Relaxed point defects in BiAlO3 (R3c)

Each is one defect in a periodic cell, named by the atoms that it adds and removes. Nearby atoms may have rearranged, and its site needn't be the most stable one. Unless it was free, the lattice is the bulk crystal's, which may come from another functional.

One interstitial Fe atom (Al16Bi16FeO48), loosely relaxed in r2SCAN:
81
Lattice="-5.3726 -9.3057 0 -10.7453 0 0 -5.3726 -3.1019 -8.9046" pbc="T T T"
Bi -16.141 -12.372 -8.885
Bi -5.397 -3.113 -8.903
Al -18.824 -10.866 -8.117
Al -13.413 -10.839 -8.124
Al -16.136 -6.214 -8.129
Al -10.749 -6.191 -8.04
O -18.611 -9.266 -7.168
O -13.132 -9.248 -7.168
O -14.832 -7.237 -7.2
O -6.778 -2.524 -7.173
O -9.56 -11.474 -7.13
O -14.932 -11.434 -7.144
O -9.467 -7.165 -7.096
O -12.257 -6.764 -7.09
O -6.88 -6.815 -7.129
O -15.919 -4.629 -7.092
O -10.503 -4.594 -7.095
O -12.154 -2.543 -7.148
Bi -16.143 -9.415 -6.71
Bi -10.702 -9.317 -6.687
Bi -13.417 -4.699 -6.684
Bi -8.077 -4.691 -6.657
Al -13.378 -7.811 -5.91
Al -8.074 -7.771 -5.891
Al -5.378 -3.061 -5.915
Al -10.759 -3.14 -5.848
O -14.699 -8.803 -4.971
O -16.349 -10.85 -4.906
O -10.958 -10.766 -4.936
O -9.342 -8.731 -4.923
O -17.403 -8.521 -4.91
O -11.914 -8.339 -4.902
Bi -15.994 -6.583 -4.886
O -13.69 -6.2 -4.928
O -8.222 -6.142 -4.898
O -12.067 -4.122 -4.924
O -6.751 -3.883 -4.899
O -9.285 -3.726 -4.883
O -14.686 -3.713 -4.841
Bi -8.042 -10.833 -4.427
Bi -10.723 -6.234 -4.424
Bi -8.014 -1.638 -4.422
Al -10.742 -9.27 -3.664
Fe -5.369 -4.559 -3.713
Al -16.11 -9.359 -3.645
Al -8.074 -4.65 -3.609
Al -13.414 -4.645 -3.611
O -15.885 -7.698 -2.781
O -12.203 -9.954 -2.676
O -6.856 -9.901 -2.659
O -10.469 -7.704 -2.683
O -12.125 -5.675 -2.716
O -9.56 -5.257 -2.672
O -13.157 -3.032 -2.668
O -9.475 -0.973 -2.674
O -4.056 -0.944 -2.698
O -6.782 -5.508 -2.597
O -7.915 -3.025 -2.627
O -14.748 -5.295 -2.512
Bi -13.518 -7.672 -2.237
Bi -7.997 -7.747 -2.235
Bi -10.721 -3.11 -2.215
Bi -5.45 -2.783 -2.093
Al -5.37 -6.119 -1.464
Al -10.734 -6.204 -1.423
Al -8.128 -1.5 -1.394
Al -2.652 -1.526 -1.402
O -13.696 -9.215 -0.468
O -8.264 -9.202 -0.485
O -11.995 -7.21 -0.458
O -6.607 -7.18 -0.506
O -14.633 -6.807 -0.455
O -11.022 -4.588 -0.488
O -9.221 -6.759 -0.446
O -5.581 -4.551 -0.374
O -9.365 -2.521 -0.437
O -3.924 -2.474 -0.387
O -11.927 -2.12 -0.436
O -6.658 -2.065 -0.309
Bi -8.011 -4.662 -0.034
Bi -2.762 -4.648 -0.027

One interstitial Fe atom (Al16Bi16FeO48, charge +1, atomic moments summing to 2.9 μB), loosely relaxed in r2SCAN:
81
Lattice="-5.3726 -9.3057 0 -10.7453 0 0 -5.3726 -3.1019 -8.9046" pbc="T T T"
Bi -16.13 -12.359 -8.869
Al -18.832 -10.859 -8.127
Al -13.413 -10.849 -8.127
Al -16.136 -6.208 -8.127
Al -10.763 -6.201 -8.022
O -9.59 -11.427 -7.172
O -18.608 -9.253 -7.184
O -13.164 -9.261 -7.169
O -14.865 -7.225 -7.165
O -6.796 -2.558 -7.172
O -14.941 -11.438 -7.15
O -9.468 -7.166 -7.108
O -12.257 -6.793 -7.087
O -6.873 -6.802 -7.093
O -15.87 -4.615 -7.112
O -10.516 -4.599 -7.075
O -12.164 -2.524 -7.127
Bi -16.171 -9.457 -6.742
Bi -10.728 -9.307 -6.691
Bi -13.436 -4.677 -6.684
Bi -8.106 -4.695 -6.678
Al -5.372 -3.04 -5.968
Al -13.384 -7.807 -5.926
Al -8.101 -7.765 -5.886
Al -10.76 -3.142 -5.833
O -14.747 -8.74 -4.974
O -16.335 -10.839 -4.908
O -10.973 -10.785 -4.942
O -9.364 -8.74 -4.937
O -17.414 -8.504 -4.908
O -11.956 -8.366 -4.885
Bi -15.991 -6.686 -4.936
O -13.701 -6.18 -4.934
O -8.295 -6.143 -4.889
O -12.034 -4.126 -4.886
O -6.705 -3.966 -4.929
O -14.624 -3.657 -4.907
O -9.25 -3.689 -4.891
Bi -8.052 -10.84 -4.426
Bi -10.767 -6.248 -4.441
Bi -8.04 -1.625 -4.418
Al -10.744 -9.269 -3.675
Fe -5.397 -4.546 -3.729
Al -16.124 -9.363 -3.633
Al -8.145 -4.668 -3.604
Al -13.392 -4.642 -3.625
O -15.89 -7.679 -2.788
O -9.427 -10.236 -2.699
O -10.489 -7.698 -2.691
O -12.194 -5.704 -2.686
O -9.647 -5.223 -2.688
O -13.181 -3.038 -2.66
O -7.896 -3.032 -2.656
O -9.446 -0.949 -2.691
O -12.173 -9.978 -2.645
O -6.834 -9.924 -2.638
O -6.901 -5.575 -2.552
O -4.099 -5.224 -2.59
Bi -13.49 -7.728 -2.238
Bi -8.022 -7.725 -2.242
Bi -10.765 -3.101 -2.206
Bi -5.46 -2.696 -2.038
Al -5.393 -6.147 -1.458
Al -10.759 -6.201 -1.428
Al -8.147 -1.511 -1.386
Al -2.657 -1.512 -1.394
O -13.702 -9.219 -0.462
O -8.279 -9.203 -0.472
O -6.597 -7.206 -0.48
O -14.606 -6.772 -0.508
O -9.223 -6.756 -0.471
O -11.052 -4.59 -0.481
O -9.379 -2.536 -0.456
O -11.986 -7.227 -0.445
O -5.608 -4.558 -0.392
O -3.957 -2.444 -0.378
O -11.957 -2.132 -0.407
O -6.68 -2.085 -0.303
Bi -8.002 -4.671 -0.044
Bi -2.747 -4.649 -0.018
Bi -0.051 -0.013 -0.028

One interstitial Fe atom (Al16Bi16FeO48, charge +3, atomic moments summing to 2.9 μB), loosely relaxed in r2SCAN:
81
Lattice="-5.3726 -9.3057 0 -10.7453 0 0 -5.3726 -3.1019 -8.9046" pbc="T T T"
Bi -16.129 -12.32 -8.873
Al -18.84 -10.865 -8.127
Al -13.413 -10.841 -8.111
Al -16.135 -6.198 -8.129
Al -10.752 -6.213 -8.025
O -18.594 -9.244 -7.197
O -6.777 -2.518 -7.178
O -17.497 -11.788 -7.148
O -14.911 -11.478 -7.13
O -9.556 -11.423 -7.118
O -13.168 -9.246 -7.148
O -14.897 -7.187 -7.1
O -9.46 -7.156 -7.101
O -12.285 -6.773 -7.116
O -6.878 -6.772 -7.091
O -15.87 -4.582 -7.142
O -10.539 -4.621 -7.04
Bi -16.205 -9.551 -6.79
Bi -10.694 -9.346 -6.682
Bi -13.385 -4.762 -6.729
Bi -8.189 -4.743 -6.707
Al -5.394 -3.026 -5.994
Al -13.354 -7.817 -5.912
Al -8.096 -7.759 -5.882
Al -10.772 -3.148 -5.822
Bi -15.945 -6.789 -5.034
O -16.345 -10.829 -4.907
O -10.992 -10.78 -4.932
O -9.325 -8.763 -4.921
O -14.745 -8.698 -4.95
O -17.377 -8.481 -4.946
O -11.918 -8.339 -4.885
O -13.664 -6.169 -4.938
O -8.299 -6.128 -4.896
O -12.123 -4.055 -4.913
O -6.666 -3.964 -4.898
O -9.261 -3.69 -4.87
O -14.825 -3.751 -4.768
Bi -10.763 -6.277 -4.421
Bi -8.055 -1.625 -4.413
Bi -13.405 -1.542 -4.408
Fe -5.405 -4.558 -3.757
Al -10.746 -9.28 -3.678
Al -16.123 -9.357 -3.621
Al -13.367 -4.648 -3.625
Al -8.165 -4.645 -3.636
O -15.893 -7.684 -2.761
O -6.68 -5.431 -2.758
O -9.442 -10.226 -2.671
O -6.885 -9.903 -2.69
O -10.48 -7.704 -2.693
O -12.171 -5.677 -2.679
O -7.889 -3.024 -2.659
O -9.464 -0.957 -2.678
O -12.187 -9.963 -2.639
O -9.569 -5.254 -2.629
O -4.147 -5.206 -2.649
O -13.203 -3.043 -2.649
Bi -13.496 -7.774 -2.229
Bi -8.071 -7.798 -2.22
Bi -10.744 -3.146 -2.195
Bi -5.461 -2.652 -2.01
Al -5.372 -6.162 -1.454
Al -10.759 -6.209 -1.413
Al -8.164 -1.518 -1.379
Al -2.657 -1.536 -1.394
O -13.731 -9.22 -0.454
O -8.224 -9.195 -0.496
O -12.003 -7.236 -0.457
O -6.679 -7.072 -0.522
O -14.61 -6.752 -0.508
O -11.052 -4.599 -0.458
O -9.279 -6.803 -0.42
O -5.626 -4.527 -0.422
O -9.369 -2.557 -0.447
O -11.933 -2.115 -0.43
O -3.961 -2.41 -0.348
O -6.669 -2.042 -0.3
Bi -7.993 -4.741 -0.034
Bi -2.712 -4.668 -0.014
Bi -0.055 -0.048 -0.018
